Relaxed structures from a DFT study of these cases, among others:
- the reaction HfBr* + F* + HBr(g) → HfBr2* + HF(g) at a top Hf atom (originally bonded to 6 F) on HfF4(100)
- the reaction HfBr2* + 2 F* → Hf vacancy + HfF2Br2(g) at a top Hf atom (originally bonded to 6 F) on HfF4(100)
- the reaction Hf* + 4 F* → Hf vacancy + HfF4(g) at a top Hf atom (originally bonded to 6 F) on HfF4(100)
- the reaction Hf* + 4 F* + 2 HBr(g) → Hf vacancy + HfF2Br2(g) + 2 HF(g) at a top Hf atom (originally bonded to 6 F) on HfF4(100)
- the etch reaction HfF4(s) + 2 HBr(g) → HfF2Br2(g) + 2 HF(g) of bulk HfF4 (C2/c)
- the reaction HfBr* + F* + SiBr4(g) → HfBr2* + SiFBr3(g) at a top Hf atom (originally bonded to 6 F) on HfF4(100)
- the reaction Hf* + 4 F* + 2 SiBr4(g) → Hf vacancy + HfF2Br2(g) + 2 SiFBr3(g) at a top Hf atom (originally bonded to 6 F) on HfF4(100)
- a top Hf atom (originally bonded to 6 F) carrying 1 Br (the surface has 1 F fewer) on HfF4(100)

They can include metastable forms and reference structures, such as a clean host or a free molecule. Learned potentials proposed many of the starting structures, and made any amorphous part.

A slab (Br2F126Hf32), relaxed in r2SCAN+rVV10 with the first 54 atoms held:
160
Lattice="12.5099 0 0 -3.1301 12.1119 0 0 0 32.5" pbc="T T F"
F 6.862 3.337 6
F -0.847 4.198 6.009
F -0.958 9.393 6
F 3.844 10.254 6.009
F 12.185 1.041 6.611
F 3.534 3.062 6.595
F 4.365 7.097 6.611
F 8.224 9.118 6.595
F 9.27 5.714 6.898
F 1.45 11.769 6.898
F 7.005 0.626 7.086
F -0.815 6.682 7.086
F 9.272 3.13 7.294
F 1.452 9.186 7.294
Hf 7.364 2.529 7.61
Hf 10.753 4.718 7.566
Hf -0.456 8.585 7.61
Hf 2.933 10.774 7.566
F 1.586 2.205 8.095
F 6.276 8.261 8.095
F 4.196 5.037 8.199
F 8.885 11.093 8.199
F 5.468 2.561 8.308
F 10.158 8.617 8.308
F 11.482 2.902 8.389
F 3.661 8.958 8.389
Hf -0.117 1.059 8.47
Hf 3.429 3.119 8.461
Hf 4.573 7.115 8.47
Hf 8.118 9.175 8.461
F 7.421 4.031 8.985
F -0.319 5.206 9.028
F -0.399 10.087 8.985
F 4.371 11.262 9.028
F 1.973 4.347 9.243
F 6.662 10.404 9.243
F 10.512 0.708 9.254
F 3.602 1.217 9.28
F 8.157 1.512 9.276
F 6.129 6.044 9.302
F 2.691 6.764 9.254
F 8.292 7.274 9.28
F 0.337 7.568 9.277
F -1.691 12.1 9.302
F 9.638 5.04 9.384
F 1.818 11.096 9.384
F 0.243 1.979 10.409
F 4.248 3.604 10.396
Hf 7.881 5.522 10.368
Hf 1.084 5.927 10.354
F 4.932 8.034 10.41
F 8.938 9.661 10.396
Hf 0.06 11.578 10.368
Hf 5.774 11.983 10.354
F 7.153 0.307 11.404
F 0.604 4.196 11.441
F 6.291 4.6 11.407
F 2.765 5.393 11.421
F -0.647 6.366 11.434
F -1.544 10.656 11.414
F 7.464 11.458 11.433
F 4.658 0.4 11.497
F 2.284 0.917 11.523
F 9.442 1.516 11.504
F 8.666 3.914 11.464
F 9.371 6.442 11.499
F 6.983 6.99 11.496
F 1.625 7.572 11.523
F 0.825 9.967 11.464
F 5.299 10.265 11.474
Hf 0.918 2.275 12.337
Hf 4.386 4.429 12.307
F 4.683 6.445 12.31
Hf 5.605 8.325 12.329
Hf 9.075 10.479 12.317
F 0 0.386 12.363
F 2.788 3.079 12.363
F 7.472 9.144 12.361
F 5.171 2.57 12.723
F 11.428 2.558 12.716
F 3.615 8.635 12.742
F 9.858 8.625 12.75
F 2.499 10.812 13.048
Hf 5.954 0.713 13.101
F 7.561 2.053 13.088
Hf 9.438 2.867 13.116
F 10.363 4.742 13.065
Hf 10.658 6.762 13.132
F -0.269 8.121 13.126
Hf 1.606 8.924 13.129
F 0.902 3.64 13.914
F 5.713 4.761 13.898
F 8.726 6.552 13.943
F -2.13 10.817 13.929
F 4.463 11.804 13.924
F 4.019 0.517 14.001
F 9.72 0.96 13.996
F 1.614 1.223 14.042
F 8.104 4.17 14.012
F 3.195 4.906 13.974
F -0.223 5.803 13.999
F 1.928 7.041 14.04
F 6.31 7.246 13.955
F 5.63 9.637 13.995
F 0.244 10.241 14.023
F 7.861 10.915 14.03
F 6.087 1.442 15.015
F 10.201 3.182 15.038
F 2.322 9.295 15.03
Hf 1.466 5.264 15.106
Hf 7.172 5.687 15.066
F -1.77 7.503 15.099
Hf 6.095 11.34 15.067
Hf -0.673 11.74 15.099
F 2.31 3.613 16.016
F 6.73 3.929 16.144
F 5.401 6.114 16.076
F 7.578 7.389 16.137
F -2.443 12.058 16.146
F 8.287 0.748 16.152
F -0.149 4.425 16.16
F 8.929 5.249 16.17
F 0.56 6.853 16.198
F -1.171 9.917 16.218
F 4.491 10.45 16.165
F 1.032 11.256 16.218
F 6.932 9.876 16.333
F 10.603 0.132 16.358
F 2.807 1.157 16.445
F 2.84 5.967 16.478
Hf 6.863 2.027 16.96
F 4.866 2.444 17.03
Hf 10.458 4.116 16.969
Hf -0.892 8.03 17.019
Hf 2.616 10.164 16.982
F 3.362 8.227 17.067
F 11.528 2.314 17.172
F 8.779 2.901 17.194
F 6.16 0.088 17.3
F 0.911 9.028 17.315
F -1.565 6.089 17.353
F 9.552 8.241 17.433
Hf 12.014 0.46 17.794
Hf 4.348 6.576 17.824
F 5.587 8.317 17.799
Hf 7.61 8.643 17.836
Hf 2.937 2.729 17.865
F 8.729 10.551 17.982
F 4.091 4.538 18.085
F 1.23 1.272 18.371
F 1.564 3.874 18.525
F 6.852 2.183 18.823
F 10.463 4.032 18.838
Br 6.944 6.041 18.807
F 2.84 10.122 18.841
F -0.862 8.136 18.893
F 10.996 0.614 19.361
F 3.645 1.944 19.419
F 7.458 9.058 19.656
Br 3.309 6.942 20.018

A slab (Br2F126Hf32), relaxed in r2SCAN+rVV10 with the first 54 atoms held:
160
Lattice="12.5099 0 0 -3.1301 12.1119 0 0 0 32.5" pbc="T T F"
F 6.862 3.337 6
F -0.847 4.198 6.009
F -0.958 9.393 6
F 3.844 10.254 6.009
F 12.185 1.041 6.611
F 3.534 3.062 6.595
F 4.365 7.097 6.611
F 8.224 9.118 6.595
F 9.27 5.714 6.898
F 1.45 11.769 6.898
F 7.005 0.626 7.086
F -0.815 6.682 7.086
F 9.272 3.13 7.294
F 1.452 9.186 7.294
Hf 7.364 2.529 7.61
Hf 10.753 4.718 7.566
Hf -0.456 8.585 7.61
Hf 2.933 10.774 7.566
F 1.586 2.205 8.095
F 6.276 8.261 8.095
F 4.196 5.037 8.199
F 8.885 11.093 8.199
F 5.468 2.561 8.308
F 10.158 8.617 8.308
F 11.482 2.902 8.389
F 3.661 8.958 8.389
Hf -0.117 1.059 8.47
Hf 3.429 3.119 8.461
Hf 4.573 7.115 8.47
Hf 8.118 9.175 8.461
F 7.421 4.031 8.985
F -0.319 5.206 9.028
F -0.399 10.087 8.985
F 4.371 11.262 9.028
F 1.973 4.347 9.243
F 6.662 10.404 9.243
F 10.512 0.708 9.254
F 3.602 1.217 9.28
F 8.157 1.512 9.276
F 6.129 6.044 9.302
F 2.691 6.764 9.254
F 8.292 7.274 9.28
F 0.337 7.568 9.277
F -1.691 12.1 9.302
F 9.638 5.04 9.384
F 1.818 11.096 9.384
F 0.243 1.979 10.409
F 4.248 3.604 10.396
Hf 7.881 5.522 10.368
Hf 1.084 5.927 10.354
F 4.932 8.034 10.41
F 8.938 9.661 10.396
Hf 0.06 11.578 10.368
Hf 5.774 11.983 10.354
F 7.154 0.311 11.41
F 6.285 4.603 11.422
F 2.784 5.403 11.411
F -0.677 6.355 11.396
F -1.536 10.651 11.406
F 7.472 11.459 11.411
F 4.67 0.399 11.497
F 2.286 0.914 11.519
F 9.424 1.511 11.527
F 8.656 3.919 11.472
F 0.612 4.206 11.457
F 9.341 6.45 11.513
F 6.975 6.98 11.521
F 1.626 7.573 11.505
F 0.843 9.984 11.479
F 5.303 10.261 11.458
F 0.001 0.39 12.35
Hf 0.91 2.266 12.331
F 2.777 3.079 12.347
Hf 4.384 4.426 12.313
Hf 5.608 8.328 12.337
Hf 9.078 10.484 12.306
F 4.691 6.448 12.357
F 7.474 9.143 12.363
F 11.412 2.582 12.7
F 3.612 8.638 12.7
F 9.847 8.628 12.74
F 5.161 2.575 12.752
F -0.268 8.125 13.044
Hf 5.964 0.707 13.109
F 7.547 2.076 13.112
Hf 9.421 2.881 13.14
F 10.319 4.763 13.086
Hf 10.65 6.773 13.106
Hf 1.62 8.913 13.128
F 2.51 10.809 13.088
F 0.88 3.585 13.938
F -0.207 5.774 13.896
F -2.096 10.807 13.912
F 4.491 11.829 13.915
F 4.007 0.497 13.964
F 9.748 0.996 14.021
F 1.617 1.212 14.024
F 8.072 4.206 14.046
F 5.679 4.782 13.953
F 3.159 4.883 13.954
F 8.717 6.593 14.046
F 1.904 7.032 14
F 6.295 7.278 14.048
F 5.613 9.665 13.95
F 7.884 10.98 13.966
F 0.283 10.184 14.071
F 6.059 1.42 15.036
F -1.677 7.515 15.016
F 2.436 9.231 15.041
F 10.169 3.221 15.06
Hf 1.414 5.246 15.053
Hf 7.125 5.707 15.13
Hf 6.139 11.336 15.068
Hf -0.653 11.734 15.081
F 8.301 0.793 16.117
F 2.291 3.671 16.072
F -0.202 4.448 16.13
F 7.099 9.8 16.083
F -2.449 12.092 16.125
F 6.716 3.926 16.2
F 5.365 6.052 16.249
F 0.516 6.808 16.15
F -1.048 10.02 16.239
F 4.573 10.488 16.165
F 1.141 11.275 16.171
F 8.864 5.252 16.253
F 2.814 6.087 16.311
F 10.579 0.099 16.432
F 2.827 1.148 16.406
F 7.455 7.275 16.472
Hf 6.872 2.013 16.975
Hf 10.441 4.149 16.99
Hf -0.891 8.078 16.959
F 9.607 8.499 16.969
Hf 2.688 10.167 16.962
F 4.861 2.404 17.081
F 11.538 2.342 17.158
F 8.79 2.908 17.246
F 3.814 8.339 17.176
F 1.022 8.949 17.202
F 6.228 0.064 17.347
F 10.886 6.159 17.338
Hf 12.024 0.499 17.805
Hf 2.89 2.632 17.881
Hf 4.049 6.458 17.88
Hf 7.737 8.779 17.888
F 3.958 4.46 18.117
F 8.808 10.621 18.088
F 1.305 1.169 18.377
F 1.465 3.724 18.527
F 6.266 9.809 18.527
F 6.861 2.193 18.838
F -0.938 8.289 18.816
F 2.73 10.093 18.831
F 10.513 4.076 18.857
Br 6.2 6.724 19.245
F 11.093 0.74 19.41
F 3.641 1.952 19.461
F 8.677 8.337 19.458
Br 2.351 6.806 19.62

A slab (Br2F126Hf32), relaxed in r2SCAN+rVV10 with the first 54 atoms held:
160
Lattice="12.5099 0 0 -3.1301 12.1119 0 0 0 32.5" pbc="T T F"
F 6.862 3.337 6
F -0.847 4.198 6.009
F -0.958 9.393 6
F 3.844 10.254 6.009
F 12.185 1.041 6.611
F 3.534 3.062 6.595
F 4.365 7.097 6.611
F 8.224 9.118 6.595
F 9.27 5.714 6.898
F 1.45 11.769 6.898
F 7.005 0.626 7.086
F -0.815 6.682 7.086
F 9.272 3.13 7.294
F 1.452 9.186 7.294
Hf 7.364 2.529 7.61
Hf 10.753 4.718 7.566
Hf -0.456 8.585 7.61
Hf 2.933 10.774 7.566
F 1.586 2.205 8.095
F 6.276 8.261 8.095
F 4.196 5.037 8.199
F 8.885 11.093 8.199
F 5.468 2.561 8.308
F 10.158 8.617 8.308
F 11.482 2.902 8.389
F 3.661 8.958 8.389
Hf -0.117 1.059 8.47
Hf 3.429 3.119 8.461
Hf 4.573 7.115 8.47
Hf 8.118 9.175 8.461
F 7.421 4.031 8.985
F -0.319 5.206 9.028
F -0.399 10.087 8.985
F 4.371 11.262 9.028
F 1.973 4.347 9.243
F 6.662 10.404 9.243
F 10.512 0.708 9.254
F 3.602 1.217 9.28
F 8.157 1.512 9.276
F 6.129 6.044 9.302
F 2.691 6.764 9.254
F 8.292 7.274 9.28
F 0.337 7.568 9.277
F -1.691 12.1 9.302
F 9.638 5.04 9.384
F 1.818 11.096 9.384
F 0.243 1.979 10.409
F 4.248 3.604 10.396
Hf 7.881 5.522 10.368
Hf 1.084 5.927 10.354
F 4.932 8.034 10.41
F 8.938 9.661 10.396
Hf 0.06 11.578 10.368
Hf 5.774 11.983 10.354
F 7.162 0.311 11.426
F 8.669 3.908 11.447
F 6.282 4.6 11.411
F 2.765 5.395 11.44
F -0.661 6.366 11.415
F 0.85 9.956 11.433
F 5.306 10.26 11.446
F -1.528 10.657 11.425
F 7.477 11.459 11.4
F 4.666 0.391 11.502
F 2.287 0.922 11.522
F 9.435 1.509 11.527
F 0.601 4.199 11.459
F 9.348 6.444 11.516
F 6.975 6.978 11.516
F 1.629 7.565 11.503
F 0.009 0.393 12.346
Hf 0.911 2.277 12.339
Hf 4.384 4.427 12.321
F 4.679 6.446 12.35
Hf 5.608 8.324 12.329
Hf 9.074 10.484 12.302
F 2.779 3.081 12.358
F 7.479 9.137 12.365
F 5.163 2.571 12.733
F 11.423 2.567 12.747
F 3.607 8.629 12.693
F 9.875 8.636 12.734
Hf 5.963 0.716 13.115
F 7.546 2.081 13.113
Hf 9.417 2.887 13.128
F 10.354 4.754 13.07
Hf 10.649 6.768 13.126
F -0.251 8.106 13.104
Hf 1.618 8.914 13.097
F 2.518 10.809 13.055
F 5.69 4.775 13.913
F -0.203 5.783 13.949
F 5.571 9.687 13.909
F 0.238 10.258 13.915
F -2.158 10.83 13.948
F 7.853 10.994 13.934
F 4.036 0.525 13.978
F 9.715 0.991 14.029
F 1.628 1.212 14.037
F 0.911 3.609 13.962
F 8.084 4.254 13.955
F 3.179 4.826 14.04
F 8.724 6.614 14.021
F 1.94 7.005 14.009
F 6.298 7.289 14.026
F 4.446 11.845 13.98
F 6.072 1.476 15.05
F 2.317 9.243 15.003
Hf -0.635 11.708 15.04
F 10.101 3.222 15.064
Hf 1.433 5.281 15.102
Hf 7.135 5.71 15.115
F -1.712 7.488 15.052
Hf 6.122 11.314 15.059
F 7.068 9.721 15.955
F 6.783 3.857 16.083
F -0.24 4.459 16.149
F 5.337 6.005 16.131
F -1.089 9.952 16.132
F 1.079 11.193 16.133
F 0.833 0.031 16.237
F 8.377 0.776 16.183
F 2.073 3.605 16.248
F 8.881 5.238 16.213
F 0.521 6.832 16.194
F 4.566 10.447 16.172
F 2.998 1.149 16.362
F 7.48 7.233 16.438
F 7.529 12.102 16.397
F 2.829 5.97 16.45
Hf 6.943 1.992 16.974
Hf 10.423 4.152 16.989
Hf -0.948 8.076 16.994
F 3.559 8.268 17.043
Hf 2.659 10.113 16.96
F 11.379 2.275 17.072
F 9.537 8.472 17.061
F 6.159 0.068 17.189
F 4.918 2.563 17.157
F 8.773 2.935 17.347
F 0.94 8.98 17.29
F 10.867 6.155 17.376
Hf 12.028 0.496 17.785
Hf 3.032 2.577 17.799
Hf 7.608 8.866 17.839
Hf 4.29 6.477 17.928
F 5.741 7.949 18.092
F 9.023 10.637 18.088
F 1.164 1.708 18.196
F 3.354 4.454 18.322
F 6.572 10.384 18.416
F 6.898 1.909 18.84
F 10.681 4.034 18.844
F 2.769 10.176 18.823
F -1.019 8.302 18.852
Br 6.169 5.156 19.059
F 3.489 1.745 19.414
F 11.354 0.781 19.502
F 8.201 8.123 19.456
Br 2.884 7.072 19.876

A slab (Br2F126Hf32), relaxed in r2SCAN+rVV10 with the first 54 atoms held:
160
Lattice="12.5099 0 0 -3.1301 12.1119 0 0 0 32.5" pbc="T T F"
F 6.862 3.337 6
F -0.847 4.198 6.009
F -0.958 9.393 6
F 3.844 10.254 6.009
F 12.185 1.041 6.611
F 3.534 3.062 6.595
F 4.365 7.097 6.611
F 8.224 9.118 6.595
F 9.27 5.714 6.898
F 1.45 11.769 6.898
F 7.005 0.626 7.086
F -0.815 6.682 7.086
F 9.272 3.13 7.294
F 1.452 9.186 7.294
Hf 7.364 2.529 7.61
Hf 10.753 4.718 7.566
Hf -0.456 8.585 7.61
Hf 2.933 10.774 7.566
F 1.586 2.205 8.095
F 6.276 8.261 8.095
F 4.196 5.037 8.199
F 8.885 11.093 8.199
F 5.468 2.561 8.308
F 10.158 8.617 8.308
F 11.482 2.902 8.389
F 3.661 8.958 8.389
Hf -0.117 1.059 8.47
Hf 3.429 3.119 8.461
Hf 4.573 7.115 8.47
Hf 8.118 9.175 8.461
F 7.421 4.031 8.985
F -0.319 5.206 9.028
F -0.399 10.087 8.985
F 4.371 11.262 9.028
F 1.973 4.347 9.243
F 6.662 10.404 9.243
F 10.512 0.708 9.254
F 3.602 1.217 9.28
F 8.157 1.512 9.276
F 6.129 6.044 9.302
F 2.691 6.764 9.254
F 8.292 7.274 9.28
F 0.337 7.568 9.277
F -1.691 12.1 9.302
F 9.638 5.04 9.384
F 1.818 11.096 9.384
F 0.243 1.979 10.409
F 4.248 3.604 10.396
Hf 7.881 5.522 10.368
Hf 1.084 5.927 10.354
F 4.932 8.034 10.41
F 8.938 9.661 10.396
Hf 0.06 11.578 10.368
Hf 5.774 11.983 10.354
F 7.151 0.315 11.396
F 6.283 4.604 11.417
F 2.779 5.398 11.422
F -0.663 6.356 11.418
F -1.532 10.655 11.413
F 7.465 11.452 11.413
F 4.663 0.401 11.489
F 2.287 0.925 11.518
F 9.438 1.512 11.522
F 8.662 3.917 11.465
F 0.612 4.203 11.46
F 9.349 6.441 11.516
F 6.976 6.98 11.519
F 1.624 7.558 11.521
F 0.843 9.963 11.454
F 5.298 10.259 11.451
F 0 0.387 12.334
Hf 0.912 2.274 12.334
Hf 4.385 4.43 12.319
Hf 5.605 8.329 12.332
Hf 9.074 10.48 12.303
F 2.781 3.086 12.368
F 4.688 6.45 12.357
F 7.475 9.138 12.369
F 5.166 2.578 12.731
F 11.426 2.579 12.72
F 3.604 8.629 12.702
F 9.866 8.621 12.728
Hf 5.959 0.714 13.092
F 7.552 2.079 13.085
Hf 9.426 2.88 13.133
F 10.341 4.756 13.078
Hf 10.659 6.763 13.125
F -0.255 8.105 13.095
Hf 1.614 8.918 13.12
F 2.512 10.813 13.052
F 5.695 4.784 13.936
F 5.579 9.672 13.929
F -2.138 10.803 13.916
F 4.484 11.842 13.899
F 4.011 0.519 13.968
F 9.75 0.996 14.021
F 1.596 1.21 14.021
F 0.911 3.604 13.963
F 8.086 4.206 14.028
F 3.182 4.883 14.005
F -0.203 5.769 13.971
F 8.72 6.596 14.02
F 6.3 7.29 14.04
F 0.252 10.234 13.984
F 7.865 10.976 13.961
F 1.93 7.03 14.059
F 6.081 1.452 15.003
F -1.703 7.498 15.046
F 2.359 9.287 15.014
F 10.179 3.22 15.054
Hf 1.448 5.243 15.116
Hf 7.144 5.717 15.114
Hf 6.119 11.332 15.051
Hf -0.677 11.727 15.06
F 7.024 9.733 16.023
F 8.316 0.825 16.101
F 2.308 3.636 16.146
F 4.539 10.539 16.147
F -2.455 12.065 16.142
F 6.738 3.946 16.18
F -0.157 4.418 16.197
F 8.904 5.242 16.213
F 5.364 6.062 16.207
F 0.545 6.816 16.201
F -1.079 9.97 16.174
F 1.07 11.274 16.156
F 2.802 1.136 16.384
F 10.56 0.009 16.459
F 2.835 5.974 16.519
F 7.496 7.236 16.461
Hf 6.885 2.029 16.937
Hf 2.641 10.208 16.94
F 4.846 2.454 16.963
Hf 10.451 4.135 16.987
Hf -0.913 8.07 16.983
F 3.702 8.398 16.977
F 11.463 2.282 17.131
F 9.575 8.468 17.06
F 0.982 8.993 17.242
F 6.162 0.108 17.251
F 8.775 2.932 17.264
F 10.902 6.14 17.351
Hf 12.002 0.457 17.813
Hf 2.981 2.549 17.904
Hf 4.188 6.645 17.879
Hf 7.647 8.815 17.867
F 8.911 10.576 18.121
F 1.224 1.326 18.324
F 5.866 7.629 18.34
F 6.438 10.145 18.522
F 1.837 3.835 18.712
F 6.864 2.064 18.807
F -0.962 8.286 18.842
F 2.801 10.163 18.801
F 10.553 4.044 18.853
Br 4.88 4.46 19.052
F 3.689 1.439 19.249
F 8.304 8.008 19.431
F 11.138 0.711 19.451
Br 2.561 7.116 19.666

A slab (Br2F126Hf32), relaxed in r2SCAN+rVV10 with the first 54 atoms held:
160
Lattice="12.5099 0 0 -3.1301 12.1119 0 0 0 32.5" pbc="T T F"
F 6.862 3.337 6
F -0.847 4.198 6.009
F -0.958 9.393 6
F 3.844 10.254 6.009
F 12.185 1.041 6.611
F 3.534 3.062 6.595
F 4.365 7.097 6.611
F 8.224 9.118 6.595
F 9.27 5.714 6.898
F 1.45 11.769 6.898
F 7.005 0.626 7.086
F -0.815 6.682 7.086
F 9.272 3.13 7.294
F 1.452 9.186 7.294
Hf 7.364 2.529 7.61
Hf 10.753 4.718 7.566
Hf -0.456 8.585 7.61
Hf 2.933 10.774 7.566
F 1.586 2.205 8.095
F 6.276 8.261 8.095
F 4.196 5.037 8.199
F 8.885 11.093 8.199
F 5.468 2.561 8.308
F 10.158 8.617 8.308
F 11.482 2.902 8.389
F 3.661 8.958 8.389
Hf -0.117 1.059 8.47
Hf 3.429 3.119 8.461
Hf 4.573 7.115 8.47
Hf 8.118 9.175 8.461
F 7.421 4.031 8.985
F -0.319 5.206 9.028
F -0.399 10.087 8.985
F 4.371 11.262 9.028
F 1.973 4.347 9.243
F 6.662 10.404 9.243
F 10.512 0.708 9.254
F 3.602 1.217 9.28
F 8.157 1.512 9.276
F 6.129 6.044 9.302
F 2.691 6.764 9.254
F 8.292 7.274 9.28
F 0.337 7.568 9.277
F -1.691 12.1 9.302
F 9.638 5.04 9.384
F 1.818 11.096 9.384
F 0.243 1.979 10.409
F 4.248 3.604 10.396
Hf 7.881 5.522 10.368
Hf 1.084 5.927 10.354
F 4.932 8.034 10.41
F 8.938 9.661 10.396
Hf 0.06 11.578 10.368
Hf 5.774 11.983 10.354
F 7.164 0.309 11.43
F 8.666 3.901 11.435
F 6.285 4.6 11.416
F 2.776 5.404 11.427
F -0.656 6.357 11.432
F 0.845 9.962 11.443
F -1.534 10.657 11.412
F 7.468 11.461 11.425
F 4.662 0.387 11.514
F 2.284 0.923 11.51
F 9.441 1.515 11.506
F 0.611 4.202 11.453
F 9.348 6.441 11.52
F 6.973 6.976 11.516
F 1.627 7.573 11.501
F 5.301 10.258 11.455
Hf 0.916 2.274 12.335
F 2.784 3.084 12.349
Hf 4.384 4.426 12.312
Hf 5.607 8.327 12.336
F 7.475 9.136 12.348
Hf 9.075 10.481 12.306
F 0.003 0.391 12.365
F 4.688 6.448 12.362
F 5.172 2.572 12.734
F 11.428 2.571 12.719
F 3.609 8.629 12.715
F 9.863 8.626 12.723
Hf 5.96 0.712 13.129
F 7.561 2.062 13.119
Hf 9.428 2.874 13.106
F 10.349 4.752 13.056
Hf 10.649 6.77 13.133
F -0.258 8.107 13.098
Hf 1.61 8.922 13.104
F 2.521 10.806 13.066
F 0.901 3.629 13.941
F 8.067 4.24 13.918
F 5.677 4.769 13.928
F 5.6 9.674 13.94
F -2.13 10.81 13.916
F 4.042 0.526 14.009
F 9.746 0.955 13.988
F 1.664 1.234 14.008
F 3.18 4.85 14.005
F -0.251 5.79 14.014
F 8.742 6.598 14.032
F 1.916 7.002 13.99
F 6.336 7.278 14.025
F 0.245 10.253 13.951
F 7.877 10.906 13.998
F 4.455 11.84 13.986
F 10.108 3.196 15.025
F 2.316 9.23 15.018
F 6.08 1.478 15.056
Hf 1.445 5.277 15.091
Hf 7.151 5.667 15.084
F -1.729 7.575 15.057
Hf 6.141 11.334 15.075
Hf -0.67 11.723 15.07
F 0.706 0.079 16.064
F 6.748 3.866 16.091
F 5.395 6.09 16.146
F 1.083 11.207 16.14
F 8.373 0.795 16.176
F 2.202 3.634 16.152
F -0.16 4.444 16.199
F 8.889 5.164 16.165
F 0.553 6.852 16.192
F 6.904 9.709 16.157
F -1.088 9.973 16.166
F 4.538 10.49 16.178
F 2.855 6.008 16.411
F 7.598 7.194 16.436
F 7.538 12.073 16.391
F 2.925 1.104 16.451
Hf 6.928 2.003 16.986
F 11.372 2.251 17.045
Hf 10.461 4.091 16.977
Hf -0.897 8.076 16.987
F 3.577 8.284 17.029
Hf 2.651 10.141 16.951
F 6.154 0.085 17.224
F 4.898 2.532 17.165
F 9.571 8.613 17.161
F 8.762 2.937 17.341
F 10.843 6.162 17.256
F 0.952 8.992 17.327
Hf 2.984 2.604 17.816
Hf 7.665 8.681 17.83
Hf 12.098 0.435 17.871
Hf 4.262 6.506 17.908
F 1.07 2.029 18.126
F 5.735 8.119 18.126
F 3.399 4.509 18.276
F 8.038 10.594 18.32
F -2.054 11.574 18.563
F 10.661 4.098 18.837
F 2.868 10.164 18.811
F 6.889 1.957 18.855
F -0.975 8.136 18.854
Br 6.21 5.296 19.046
F 11.174 0.957 19.42
F 3.447 1.859 19.467
F 8.167 8.028 19.507
Br 2.872 7.099 19.862
